Relaxed surfaces of CaIn2As4Rb2Cs2 (Pccm)

Miller indices refer to the conventional cell with roughly a = 14.5 Å, b = 7.8 Å, c = 7.0 Å. A slab's termination, or an adsorbate's site, needn't be the most stable one. Unless it was free, the lattice is the bulk crystal's, which may come from another functional.

A (122) slab (40 As, 10 Ca, 20 Cs, 20 In and 20 Rb atoms), relaxed in r2SCAN+rVV10 with the first 40 atoms held:
110
Lattice="10.4741 0 0 4.6204 29.5177 0 0 0 29.964" pbc="T T F"
Rb 6.829 12.966 12.733
As 3.382 5.129 12.946
In 1.155 3.681 13.04
In 3.465 18.44 13.04
As 11.719 16.732 13.094
Cs 11.138 20.863 13.309
Rb 4.519 2.018 13.416
As 9.403 5.006 13.631
Cs 6.266 20.806 13.629
Cs 8.828 8.712 13.776
As 5.692 24.511 13.773
Rb 10.575 27.5 13.989
Cs 3.956 8.654 14.095
As 3.375 12.785 14.31
In 11.629 11.078 14.364
In 13.939 25.837 14.364
As 11.713 24.389 14.459
Rb 8.265 16.552 14.671
As 1.065 1.64 14.957
As 9.409 12.66 15.007
Ca 11.629 14.53 14.982
Ca 13.939 29.289 14.982
Rb 6.829 27.266 15.293
As 3.382 19.43 15.505
In 9.319 3.223 15.6
In 11.629 17.982 15.6
As 7.099 1.515 15.654
Cs 6.518 5.646 15.869
Rb 4.519 16.318 15.975
Cs 1.646 5.589 16.188
As 9.403 19.307 16.191
As 11.546 9.294 16.333
Cs 8.828 23.012 16.336
Rb 5.955 12.283 16.548
Cs 3.956 22.955 16.655
In 9.319 10.62 16.924
In 11.629 25.378 16.924
As 13.849 27.086 16.87
As 7.092 9.172 17.018
Rb 3.645 1.335 17.231
Cs 6.21 21.941 8.51
Rb 13.882 27.182 8.599
Cs 2.755 10.002 8.653
As 7.75 13.885 9.185
As 10.789 25.765 9.185
As 6.106 25.415 9.406
Ca 5.453 15.437 9.545
In 8.442 26.51 9.491
Ca 3.246 0.724 9.576
In 5.962 12.163 9.594
Rb 11.522 18.65 9.725
As 5.49 2.502 9.799
As 3.462 13.36 9.825
As 1.12 2.576 10.492
As 8.352 19.874 10.539
Rb 11.191 28.751 10.607
In 3.497 3.745 10.717
In 6.049 18.858 10.757
Cs 11.149 6.584 10.936
Rb 10.529 12.881 10.854
Cs 6.35 6.116 11.03
As 5.607 10.031 11.048
Rb 8.868 16.54 11.05
As 3.773 20.12 10.959
Cs 13.402 23.95 11.14
Rb 8.325 2.378 11.819
In 3.469 11.491 11.846
Cs 8.734 23.712 11.753
In 5.871 26.39 11.841
As 7.974 28.23 11.758
As 11.764 9.97 11.963
Ca 1.061 0.29 12.324
Ca 3.326 14.935 12.275
As 5.604 16.676 12.316
As 14.017 27.856 12.446
As 11.552 15.962 17.518
Ca 9.413 14.011 17.64
As 9.491 27.143 17.648
Ca 11.768 28.883 17.689
As 9.184 4.33 18.001
In 7.005 2.81 18.118
Rb 2.149 11.923 18.145
In 9.224 17.428 18.123
As 7.121 15.588 18.206
Cs 6.361 20.106 18.211
Cs 12.167 19.869 18.824
As 4.867 4.27 18.916
Cs 4.124 8.185 18.934
Rb 6.226 27.279 18.914
Cs 9.799 7.717 19.028
As 11.322 23.699 19.005
Rb 10.419 1.419 19.11
In 6.977 10.556 19.247
In 9.045 24.961 19.207
Rb 3.903 15.067 19.357
As 6.743 23.944 19.425
As 9.354 11.724 19.472
As 7.012 0.941 20.139
As 4.984 11.799 20.165
Rb 14.046 25.169 20.239
In 4.512 2.138 20.37
Ca 7.228 13.577 20.388
Ca 9.642 28.381 20.419
In 6.652 17.308 20.473
As 8.988 18.404 20.558
As 2.724 0.416 20.779
As 4.306 18.053 20.779
Cs 7.719 4.299 21.311
Rb 11.686 16.636 21.365
Cs 8.884 21.877 21.454

A (412) slab (40 As, 10 Ca, 20 Cs, 20 In and 20 Rb atoms), relaxed in r2SCAN+rVV10 with the first 36 atoms held:
110
Lattice="17.136 0 0 5.6482 19.3063 0 0 0 28.769" pbc="T T F"
Cs 3.732 0.871 12.341
As 15.834 9.932 12.441
As 17.246 14.788 12.415
Rb 7.28 15.272 12.816
As 18.65 19.201 12.781
Cs 5.144 4.958 12.989
Rb 5.867 10.266 12.974
Cs 9.168 1.787 13.388
Rb 14.093 15.786 13.403
As 18.446 6.85 13.596
Rb 12.681 10.779 13.561
As 21.262 16.12 13.936
Cs 10.58 5.874 14.036
As 19.85 11.264 13.962
As 17.034 1.222 14.297
In 9.274 9.34 14.302
In 17.842 9.34 14.302
Ca 10.686 14.073 14.385
Ca 19.254 14.073 14.385
As 7.258 7.617 14.472
In 12.098 18.805 14.467
In 20.666 18.805 14.467
Cs 13.712 2.965 14.733
As 8.678 12.025 14.833
As 10.09 16.881 14.807
As 5.846 1.989 15.173
Rb 17.26 17.366 15.208
Cs 15.124 7.051 15.381
Rb 15.848 12.359 15.366
Cs 2.012 3.881 15.78
Rb 6.937 17.879 15.795
As 11.29 8.944 15.988
Rb 5.525 12.873 15.953
As 14.106 18.213 16.328
Cs 3.424 7.967 16.428
As 12.694 13.357 16.354
Rb 18.218 4.27 7.588
As 15.312 2.728 8.693
Rb 4.392 13.447 8.692
Cs 12.15 16.7 8.832
Rb 9.855 6.514 8.879
As 18.074 12.097 9.015
As 16.714 6.997 9.241
Cs 6.732 1.809 9.45
Ca 8.028 9.977 9.543
As 19.715 16.461 9.472
In 6.057 5.36 9.636
Ca 16.766 9.702 9.611
As 3.956 3.943 9.685
In 15.085 4.97 9.717
As 6.167 7.979 9.846
In 18.278 14.455 9.917
In 9.149 14.507 10.071
As 7.379 12.667 10.215
As 8.925 17.054 10.21
Rb 2.864 7.303 10.377
Cs 16.47 18.062 10.354
Rb 14.704 13.073 10.466
Rb 13.215 8.301 10.574
Cs 21.896 19.139 10.58
Cs 12.418 2.793 10.704
As 8.281 4.673 11.019
As 9.968 9.053 11.524
As 11.463 14.022 11.528
Cs 17.804 3.745 11.78
In 16.385 7.207 11.927
In 7.848 7.255 11.852
Ca 17.946 11.909 11.944
As 12.783 18.418 11.884
Ca 9.501 11.858 11.986
In 10.753 16.697 12.143
In 19.359 16.714 12.098
As 14.223 5.601 12.17
As 10.069 3.238 16.599
In 19.187 11.448 16.626
In 10.581 11.431 16.671
In 7.907 1.631 16.842
Ca 11.995 16.236 16.825
Ca 20.44 16.287 16.783
In 16.444 1.584 16.917
As 17.157 9.727 16.886
Cs 6.488 5.093 16.989
As 18.477 14.123 17.241
As 19.972 19.092 17.245
As 16.011 4.166 17.75
Cs 11.874 6.046 18.065
Rb 11.077 0.537 18.195
Cs 8.044 9.006 18.189
Rb 15.237 15.072 18.304
Rb 4.292 1.535 18.392
Cs 13.47 10.083 18.415
As 3.879 11.091 18.559
As 5.425 15.479 18.554
In 20.791 13.638 18.698
As 0.989 0.859 18.923
In 11.662 13.69 18.852
In 1.099 3.479 19.133
In 9.207 3.869 19.052
As 3.2 4.896 19.084
Ca 21.912 18.168 19.226
Ca 13.174 18.443 19.158
Cs 17.56 7.03 19.319
As 10.225 11.684 19.297
As 7.578 1.842 19.528
As 11.866 16.048 19.754
Rb 14.437 2.325 19.89
Cs 17.79 11.445 19.937
As 8.98 6.111 20.076
Rb 8.412 14.698 20.077
Rb 6.074 4.569 21.181
